Relaxed point defects in Y2SrGe4O12 (P4/nbm)

Each is one defect in a periodic cell, named by the atoms that it adds and removes. Nearby atoms may have rearranged, and its site needn't be the most stable one. Unless it was free, the lattice is the bulk crystal's, which may come from another functional.

One Sr vacancy (Ge16O48Sr3Y8, net moment 2 μB), relaxed in r2SCAN:
75
Lattice="0 0 10.1071 10.2395 0 0 0 10.2395 0" pbc="T T T"
Y 0.097 0.097 0
Y 5.023 0.097 0
Y 0.097 5.023 0
Y 5.023 5.023 0
Sr 7.68 7.68 0
O 3.324 0.466 1.288
O 0.466 1.796 1.288
O 4.653 3.324 1.288
O 1.796 4.653 1.288
O 6.787 5.632 1.252
O 9.727 6.787 1.252
O 5.632 8.572 1.252
O 8.572 9.727 1.252
O 6.484 1.327 1.677
O 8.876 3.793 1.677
O 3.793 6.484 1.677
O 1.327 8.876 1.677
Ge 7.708 0.28 2.504
Ge 7.652 4.84 2.504
Ge 0.28 7.652 2.504
Ge 4.84 7.708 2.504
Ge 5.464 2.53 2.567
Ge 9.896 2.59 2.567
Ge 2.59 5.464 2.567
Ge 2.53 9.896 2.567
O 8.884 1.34 3.411
O 6.476 3.78 3.411
O 1.34 6.476 3.411
O 3.78 8.884 3.411
O 1.701 0.496 3.813
O 4.624 1.701 3.813
O 0.496 3.419 3.813
O 3.419 4.624 3.813
O 8.487 5.653 3.769
O 5.653 6.873 3.769
O 9.706 8.487 3.769
O 6.873 9.706 3.769
Sr 2.56 2.56 5.054
Y 5.154 5.154 5.054
Y 10.205 5.154 5.054
Sr 7.68 7.68 5.054
Y 5.154 10.205 5.054
Y 10.205 10.205 5.054
O 3.419 0.496 6.294
O 0.496 1.701 6.294
O 4.624 3.419 6.294
O 1.701 4.624 6.294
O 6.873 5.653 6.338
O 9.706 6.873 6.338
O 5.653 8.487 6.338
O 8.487 9.706 6.338
O 6.476 1.34 6.696
O 8.884 3.78 6.696
O 3.78 6.476 6.696
O 1.34 8.884 6.696
Ge 9.896 2.53 7.54
Ge 5.464 2.59 7.54
Ge 2.53 5.464 7.54
Ge 2.59 9.896 7.54
Ge 7.652 0.28 7.603
Ge 7.708 4.84 7.603
Ge 0.28 7.708 7.603
Ge 4.84 7.652 7.603
O 8.876 1.327 8.43
O 6.484 3.793 8.43
O 1.327 6.484 8.43
O 3.793 8.876 8.43
O 1.796 0.466 8.819
O 4.653 1.796 8.819
O 0.466 3.324 8.819
O 3.324 4.653 8.819
O 8.572 5.632 8.855
O 5.632 6.787 8.855
O 9.727 8.572 8.855
O 6.787 9.727 8.855
